Relaxed point defects in Rb2TiO3 (Cmce)

Each is one defect in a periodic cell, named by the atoms that it adds and removes. Nearby atoms may have rearranged, and its site needn't be the most stable one. Unless it was free, the lattice is the bulk crystal's, which may come from another functional.

One interstitial H atom (HO36Rb24Ti12, charge +1), loosely relaxed in r2SCAN:
73
Lattice="-9.0118 -5.9682 0 9.0118 -5.9682 0 0 0 13.3362" pbc="T T T"
O 0.012 -9.897 0.8
O 3.003 -3.939 0.823
O -2.925 -3.95 0.875
Rb -5.962 -4.381 0.97
Rb 0.036 -4.401 1.009
Rb 6.032 -4.394 0.96
O -5.99 -7.147 1.802
Rb -2.981 -6.673 1.79
Rb 3.034 -6.669 1.794
Rb 0.034 -0.644 1.769
O 0.03 -7.157 1.85
O 6.076 -7.184 1.887
Ti 3.04 -2.889 2.241
Ti 0.036 -8.884 2.254
Ti -2.943 -2.931 2.315
O -1.454 -9.275 3.333
O 1.544 -9.284 3.311
O 4.551 -3.259 3.291
O -4.449 -3.321 3.353
O 1.528 -3.234 3.369
O -1.435 -3.306 3.464
Ti -2.958 -8.877 4.377
Ti 3.035 -8.905 4.389
Ti 0.071 -2.876 4.413
O -2.953 -7.159 4.816
O 3.032 -7.18 4.802
Rb -5.953 -6.64 4.821
O 0.049 -1.2 4.835
Rb 0.026 -6.705 4.857
Rb 6.038 -6.67 4.854
Rb 3.203 -4.485 5.577
Rb 0.031 -10.363 5.678
Rb -3.034 -4.431 5.713
O -2.995 -9.919 5.816
O 3.026 -9.926 5.84
O 0.181 -3.973 6.002
H 0.877 -3.78 6.653
O 2.831 -2.072 7.406
O -0.022 -8.029 7.455
O -2.967 -2.046 7.479
Rb -3.067 -7.558 7.639
Rb 2.963 -7.559 7.646
Rb -0.095 -1.439 7.779
O 2.737 -4.79 8.389
O -0.055 -10.741 8.54
Rb -6.034 -5.312 8.505
Rb 5.935 -5.295 8.497
O -3.045 -4.785 8.532
Rb -0.135 -5.498 8.761
Ti -0.041 -9.013 8.93
Ti -3.031 -3.056 8.941
Ti 2.884 -3.087 8.866
O -4.564 -8.774 9.887
O -1.554 -8.57 9.959
O 1.452 -8.606 10.003
O 4.463 -8.602 9.967
O -1.548 -2.692 10.041
O 1.446 -2.638 9.991
Ti -3.054 -9.021 11.009
Ti 2.973 -8.989 11.052
Ti -0.028 -3.04 11.097
Rb -0.007 -11.232 11.518
Rb 2.99 -5.264 11.5
O 0.001 -4.76 11.542
O 6.028 -4.766 11.46
O -6.018 -4.745 11.47
Rb -3.034 -5.251 11.55
Rb -6.031 -7.526 12.291
Rb -0.046 -7.545 12.345
O -3.103 -7.982 12.446
Rb 5.987 -7.532 12.356
O 3.001 -7.969 12.503
O -0.017 -2.003 12.532

One interstitial H atom (HO36Rb24Ti12, charge -1), relaxed in r2SCAN:
73
Lattice="-9.0118 -5.9682 0 9.0118 -5.9682 0 0 0 13.3362" pbc="T T T"
O -0.001 -9.951 0.804
O -3.043 -3.992 0.811
O 3.074 -3.956 0.784
Rb -6.005 -4.422 1.011
Rb -0.054 -4.445 0.981
Rb 5.996 -4.436 1.03
O -6.016 -7.183 1.848
O 0.012 -7.211 1.83
O 5.973 -7.191 1.83
Rb -3.001 -6.675 1.826
Rb 3 -6.643 1.834
Rb -0.05 -0.766 1.869
Ti -0.006 -8.933 2.255
Ti -2.984 -2.956 2.275
Ti 2.958 -2.953 2.257
O 1.375 -3.375 3.108
O -1.469 -3.311 3.242
O -1.527 -9.289 3.309
O 1.493 -9.325 3.324
O -4.51 -3.32 3.369
O 4.464 -3.313 3.375
Ti -3.017 -8.897 4.397
Ti 2.982 -8.891 4.4
Ti 0.102 -2.843 4.517
O -2.984 -7.169 4.807
O 2.939 -7.163 4.793
Rb 5.921 -6.663 4.811
Rb -0.023 -6.598 4.771
Rb -5.839 -6.524 4.761
O -0.367 -1.137 4.785
H 1.605 -2.418 5.371
Rb -2.997 -4.358 5.649
Rb -0.02 -10.386 5.659
Rb 3.059 -4.427 5.706
O -0.244 -3.989 5.85
O -2.989 -9.902 5.858
O 2.968 -9.869 5.879
O 0.006 -7.969 7.503
O 5.951 -7.961 7.508
O -5.84 -7.913 7.619
Rb 0.066 -1.568 7.608
Rb -2.973 -7.516 7.665
Rb 2.997 -7.512 7.655
Rb -0.003 -5.244 8.442
O 0.007 -10.73 8.512
Rb 6.043 -5.272 8.487
Rb -6.004 -5.238 8.475
O -3.018 -4.758 8.518
O 3.04 -4.753 8.529
Ti 0.012 -9.008 8.938
Ti -3.005 -3.033 8.937
Ti 3.053 -3.033 8.993
O -1.484 -8.63 10.018
O 1.519 -8.629 10.003
O 4.52 -8.625 10.033
O -1.485 -2.647 9.977
O 1.519 -2.645 10.018
O -4.487 -8.672 10.115
Ti -2.956 -9.036 11.121
Ti 3.011 -9.016 11.081
Ti 0.005 -3.049 11.054
O 0 -4.781 11.449
Rb 0.026 -11.277 11.523
Rb -3.001 -5.297 11.514
Rb 3.029 -5.283 11.524
O -6 -4.773 11.5
O 6.077 -4.796 11.528
Rb 0.024 -7.527 12.347
Rb 6.019 -7.561 12.364
Rb -6 -7.537 12.371
O 2.993 -7.988 12.525
O -0.007 -2.038 12.508
O -2.942 -7.998 12.559

One interstitial H atom (HO36Rb24Ti12, atomic moments summing to 0.8 μB), loosely relaxed in r2SCAN:
73
Lattice="-9.0118 -5.9682 0 9.0118 -5.9682 0 0 0 13.3362" pbc="T T T"
O 0.006 -9.912 0.805
O -2.968 -3.975 0.81
O 3.028 -3.967 0.795
Rb -5.975 -4.41 0.982
Rb 0.031 -4.412 1.013
Rb 6.033 -4.404 0.97
O -6.035 -7.18 1.838
O 0.023 -7.171 1.848
Rb -3.007 -6.663 1.812
Rb 3.036 -6.669 1.822
Rb 0.002 -0.671 1.828
O 6.034 -7.17 1.853
Ti 3.032 -2.944 2.248
Ti 0.036 -8.896 2.258
Ti -2.955 -2.942 2.262
O -1.455 -9.274 3.337
O 1.541 -9.296 3.309
O -4.472 -3.327 3.343
O -1.471 -3.322 3.341
O 4.573 -3.277 3.293
O 1.588 -3.393 3.356
Ti -2.958 -8.871 4.385
Ti 3.039 -8.92 4.393
Ti 0.065 -2.843 4.403
O 3.021 -7.196 4.812
O -2.956 -7.149 4.81
Rb -6.003 -6.651 4.813
Rb 6.052 -6.671 4.817
Rb 0.038 -6.618 4.828
O -0.037 -1.124 4.878
Rb 3.192 -4.497 5.576
Rb 0.02 -10.342 5.678
Rb -2.947 -4.384 5.663
O -2.992 -9.902 5.831
O -5.991 -3.975 5.847
O 0.199 -3.964 6.105
H 0.968 -3.763 6.664
O 2.886 -2.068 7.431
O -0.021 -7.999 7.469
O -3.013 -2.022 7.499
Rb 2.967 -7.556 7.634
Rb -3.068 -7.53 7.624
Rb -0.1 -1.455 7.729
O 2.845 -4.796 8.444
O -0.059 -10.724 8.546
Rb -6.041 -5.303 8.477
Rb 5.945 -5.276 8.47
O -3.054 -4.781 8.52
Rb -0.115 -5.439 8.694
Ti -0.045 -8.997 8.933
Ti -3.042 -3.056 8.939
Ti 2.914 -3.081 8.888
O -4.56 -8.717 9.931
O 1.454 -8.608 10.006
O 4.463 -8.611 9.986
O -1.552 -8.55 9.971
O -1.549 -2.699 10.031
O 1.452 -2.653 9.988
Ti -3.046 -9.007 11.026
Ti 2.968 -9.002 11.061
Ti -0.028 -3.045 11.087
Rb -0.012 -11.237 11.528
Rb -3.034 -5.257 11.545
Rb 2.993 -5.276 11.514
O -6.03 -4.76 11.468
O 0.001 -4.766 11.523
O 6.025 -4.759 11.451
Rb -6.035 -7.536 12.336
Rb -0.035 -7.53 12.361
Rb 5.984 -7.529 12.36
O -3.075 -7.978 12.468
O 2.985 -7.981 12.508
O -0.017 -2.001 12.515
